Relaxed structures: Fm-3m Pt(111) on I41/amd ScVO4(101)

14 cells of Pt(111) on 3 of ScVO4(101), with [01-1] along [1-1-1]; the film is strained by +2.8% and −3.9% in the plane and +0.8% along its normal. The learned potential PET-MAD placed the film on the substrate, for up to three pairs of terminations. DFT then relaxed up to 6 Å on each side of the interface, with the rest of the substrate held and the rest of the film rigid, and the same atoms of each slab alone.

The interface (O96Pt84Sc24V24), relaxed in r2SCAN+rVV10:
228
Lattice="5.6838 0 0 -0.7455 16.3206 0 0 0 44.8" pbc="T T F"
O 5.568 2.417 7.206
O 3.918 4.631 7.209
O 1.531 7.858 7.206
O -0.12 10.071 7.209
O 3.177 13.298 7.206
O 1.526 15.511 7.209
Sc 1.305 0.971 7.451
Sc 2.951 6.411 7.451
Sc 4.597 11.851 7.451
O 1.236 5.14 7.721
O 2.882 10.58 7.721
O 4.528 16.02 7.721
O 2.872 2.129 7.905
O 4.518 7.569 7.905
O 0.48 13.009 7.905
V 4.252 3.157 7.974
V 0.215 8.597 7.974
V 1.861 14.038 7.974
V 1.338 5.213 9.366
V 2.984 10.653 9.366
V 4.63 16.093 9.366
O 1.099 0.815 9.457
O 2.745 6.256 9.457
O 4.391 11.696 9.457
O 4.392 3.26 9.706
O 0.354 8.7 9.706
O 2 14.141 9.706
O 3.98 0.384 10.12
O 1.516 3.7 10.119
O -0.058 5.824 10.12
O 3.162 9.14 10.119
O 1.588 11.264 10.12
O 4.808 14.58 10.119
Sc 2.608 1.938 10.431
Sc 4.255 7.378 10.431
Sc 0.217 12.819 10.431
Sc 5.363 3.982 11.533
Sc 1.326 9.422 11.533
Sc 2.972 14.862 11.533
O 2.27 0.042 11.904
O 0.699 2.161 11.904
O 3.916 5.482 11.904
O 2.345 7.601 11.904
O -0.122 10.922 11.904
O 3.991 13.041 11.904
O 3.551 2.635 12.134
O 5.197 8.075 12.134
O 1.159 13.516 12.134
O 1.179 5.093 12.621
O 2.825 10.534 12.621
O 4.471 15.974 12.621
V 0.901 0.668 12.687
V 2.547 6.109 12.687
V 4.193 11.549 12.687
V 3.743 2.778 13.822
V -0.295 8.218 13.822
V 1.351 13.658 13.822
O 5.111 3.793 13.888
O 1.073 9.233 13.888
O 2.719 14.673 13.888
O 1.092 0.811 14.375
O 2.739 6.251 14.375
O 4.385 11.691 14.375
O 3.934 1.29 14.633
O 2.374 3.392 14.633
O -0.103 6.731 14.633
O 4.021 8.832 14.633
O 1.543 12.171 14.633
O -0.017 14.272 14.633
Sc 0.901 4.887 14.957
Sc 2.547 10.327 14.957
Sc 4.193 15.767 14.957
Sc 2.096 1.556 16.093
Sc 3.743 6.996 16.093
Sc -0.295 12.436 16.093
O 0.623 3.051 16.416
O 4.747 5.152 16.416
O 2.269 8.491 16.416
O 0.709 10.593 16.416
O 3.915 13.931 16.416
O 2.355 16.033 16.416
O 0.259 0.192 16.675
O 1.905 5.632 16.675
O 3.551 11.072 16.675
O 3.57 2.65 17.162
V 4.938 3.665 17.228
O 5.216 8.09 17.162
V 0.901 9.105 17.228
O 1.179 13.53 17.162
V 2.547 14.546 17.228
V 0.45 0.334 18.363
O 1.818 1.35 18.429
V 2.096 5.774 18.363
O 3.465 6.79 18.429
V 3.743 11.215 18.363
O 5.111 12.23 18.429
O 5.131 3.8 18.907
O 1.055 9.23 18.937
O 2.688 14.655 18.936
O 0.729 6.408 19.132
O 3.933 9.721 19.141
O -0.11 15.155 19.131
O 4.748 0.926 19.151
O 2.275 4.281 19.162
O 2.37 11.825 19.158
Sc 3.293 2.455 19.504
Sc 4.938 7.874 19.513
Sc 0.899 13.325 19.502
Sc 0.429 4.517 20.617
Sc 2.107 9.987 20.599
Sc 3.708 15.432 20.577
O 4.683 6.049 20.892
O 3.131 8.178 20.913
O 4.679 13.597 20.864
O 3.045 0.593 20.961
O 1.481 2.711 20.975
O 0.678 11.509 20.965
O 4.322 3.189 21.191
O 0.194 8.573 21.408
O 1.718 14.056 21.379
O 0.271 0.129 21.604
O 1.891 5.699 21.61
O 3.626 11.051 21.602
V 1.649 1.19 21.739
V 3.321 6.676 21.709
V 4.953 12.142 21.7
V 4.444 3.306 22.9
O 1.956 9.738 22.916
O 0.121 4.37 22.986
V 0.555 8.785 23.047
V 1.952 14.143 23.063
O 3.363 15.116 23.091
O 1.749 1.212 23.395
O 3.494 6.762 23.356
O 4.989 12.32 23.356
O 4.687 1.792 23.586
O 3.039 3.942 23.569
Sc 5.635 0.011 23.696
Sc 1.693 5.428 23.692
Sc 3.401 10.956 23.727
O 2.171 12.603 23.777
O 0.889 7.345 23.96
O 5.054 9.656 23.961
O 0.604 14.809 23.967
Pt 1.223 7.515 26.1
Pt -0.074 9.865 26.066
Pt 1.568 12.233 26.089
Pt 0.278 14.56 26.099
Pt 5.423 5.189 26.219
Pt 4.056 7.508 26.22
Pt 2.794 9.866 26.193
Pt 4.366 12.232 26.214
Pt 2.516 0.612 26.263
Pt 5.339 0.601 26.314
Pt 1.141 2.908 26.264
Pt 3.975 2.898 26.28
Pt 2.629 5.205 26.281
Pt 3.119 14.597 26.255
Pt -0.132 8.333 28.442
Pt 1.345 10.663 28.386
Pt 0.126 13.028 28.416
Pt 1.213 6.009 28.503
Pt 2.686 8.308 28.476
Pt 4.223 10.653 28.483
Pt 2.933 12.979 28.503
Pt 1.638 15.33 28.511
Pt 4.49 15.325 28.533
Pt 3.9 1.339 28.59
Pt 1.079 1.353 28.567
Pt 2.572 3.67 28.584
Pt 5.414 3.674 28.56
Pt 4.073 6.008 28.554
Pt 1.318 9.125 30.718
Pt 4.168 9.109 30.747
Pt -0.005 11.442 30.729
Pt 2.82 11.418 30.748
Pt 2.478 2.116 30.828
Pt 5.325 2.112 30.8
Pt 1.158 4.468 30.787
Pt 4.009 4.462 30.797
Pt -0.162 6.805 30.777
Pt 2.662 6.794 30.79
Pt 4.364 13.744 30.759
Pt 1.517 13.755 30.756
Pt 0.208 16.087 30.781
Pt 3.048 16.081 30.796
Pt 2.403 0.555 33.029
Pt 5.245 0.555 33.029
Pt 1.078 2.887 33.029
Pt 3.92 2.887 33.029
Pt 2.596 5.218 33.029
Pt 5.438 5.218 33.029
Pt 1.271 7.55 33.029
Pt 4.113 7.55 33.029
Pt -0.053 9.881 33.029
Pt 2.789 9.881 33.029
Pt 1.464 12.213 33.029
Pt 4.306 12.213 33.029
Pt 0.14 14.544 33.029
Pt 2.982 14.544 33.029
Pt 1.014 1.316 35.292
Pt 3.856 1.316 35.292
Pt 2.531 3.647 35.292
Pt 5.373 3.647 35.292
Pt 1.207 5.979 35.292
Pt 4.049 5.979 35.292
Pt -0.117 8.31 35.292
Pt 2.724 8.31 35.292
Pt 1.4 10.642 35.292
Pt 4.242 10.642 35.292
Pt 0.076 12.973 35.292
Pt 2.917 12.973 35.292
Pt 1.593 15.305 35.292
Pt 4.435 15.305 35.292
Pt 2.474 2.086 37.596
Pt 5.316 2.086 37.596
Pt 1.149 4.417 37.596
Pt 3.991 4.417 37.596
Pt -0.175 6.749 37.596
Pt 2.667 6.749 37.596
Pt 1.342 9.081 37.596
Pt 4.184 9.081 37.596
Pt 0.018 11.412 37.596
Pt 2.86 11.412 37.596
Pt 1.535 13.743 37.596
Pt 4.377 13.743 37.596
Pt 0.211 16.075 37.596
Pt 3.053 16.075 37.596

The strained slab of Fm-3m Pt(111) alone (Pt84), relaxed in r2SCAN+rVV10:
84
Lattice="5.6838 0 0 -0.7455 16.3206 0 0 0 25.6" pbc="T T F"
Pt 2.465 0.591 7.124
Pt 5.307 0.591 7.124
Pt 1.14 2.922 7.124
Pt 3.982 2.922 7.124
Pt -0.184 5.254 7.124
Pt 2.658 5.254 7.124
Pt 1.333 7.585 7.124
Pt 4.175 7.585 7.123
Pt 0.008 9.917 7.124
Pt 2.85 9.917 7.124
Pt 1.526 12.248 7.124
Pt 4.368 12.248 7.124
Pt 0.201 14.58 7.124
Pt 3.043 14.58 7.124
Pt 1.066 1.327 9.417
Pt 3.907 1.327 9.417
Pt 2.583 3.659 9.417
Pt 5.425 3.658 9.417
Pt 1.259 5.99 9.417
Pt 4.101 5.99 9.417
Pt -0.066 8.321 9.417
Pt 2.776 8.321 9.417
Pt 1.451 10.652 9.417
Pt 4.293 10.652 9.417
Pt 0.126 12.984 9.417
Pt 2.968 12.984 9.417
Pt 1.644 15.316 9.417
Pt 4.486 15.316 9.417
Pt 2.499 2.087 11.677
Pt 5.341 2.087 11.677
Pt 1.175 4.418 11.677
Pt 4.017 4.419 11.677
Pt -0.15 6.75 11.677
Pt 2.692 6.75 11.677
Pt 1.367 9.081 11.677
Pt 4.209 9.081 11.677
Pt 0.043 11.413 11.677
Pt 2.885 11.413 11.677
Pt 1.56 13.744 11.677
Pt 4.402 13.744 11.677
Pt 0.236 16.076 11.677
Pt 3.078 16.076 11.677
Pt 2.426 0.517 13.929
Pt 5.268 0.517 13.929
Pt 1.102 2.848 13.929
Pt 3.944 2.848 13.929
Pt -0.223 5.18 13.929
Pt 2.619 5.18 13.929
Pt 1.295 7.512 13.929
Pt 4.136 7.512 13.929
Pt -0.03 9.843 13.929
Pt 2.812 9.843 13.929
Pt 1.488 12.175 13.929
Pt 4.33 12.175 13.929
Pt 0.163 14.506 13.929
Pt 3.005 14.506 13.929
Pt 1.038 1.278 16.192
Pt 3.879 1.278 16.192
Pt 2.555 3.609 16.192
Pt 5.397 3.609 16.192
Pt 1.23 5.941 16.192
Pt 4.072 5.941 16.192
Pt -0.094 8.272 16.192
Pt 2.748 8.272 16.192
Pt 1.423 10.604 16.192
Pt 4.265 10.604 16.192
Pt 0.099 12.935 16.192
Pt 2.941 12.935 16.192
Pt 1.616 15.267 16.192
Pt 4.458 15.267 16.192
Pt 2.497 2.048 18.497
Pt 5.339 2.048 18.497
Pt 1.173 4.379 18.497
Pt 4.015 4.379 18.497
Pt -0.152 6.711 18.497
Pt 2.69 6.711 18.497
Pt 1.366 9.042 18.497
Pt 4.208 9.042 18.497
Pt 0.041 11.374 18.497
Pt 2.883 11.374 18.497
Pt 1.559 13.705 18.497
Pt 4.401 13.705 18.497
Pt 0.234 16.037 18.497
Pt 3.076 16.037 18.497
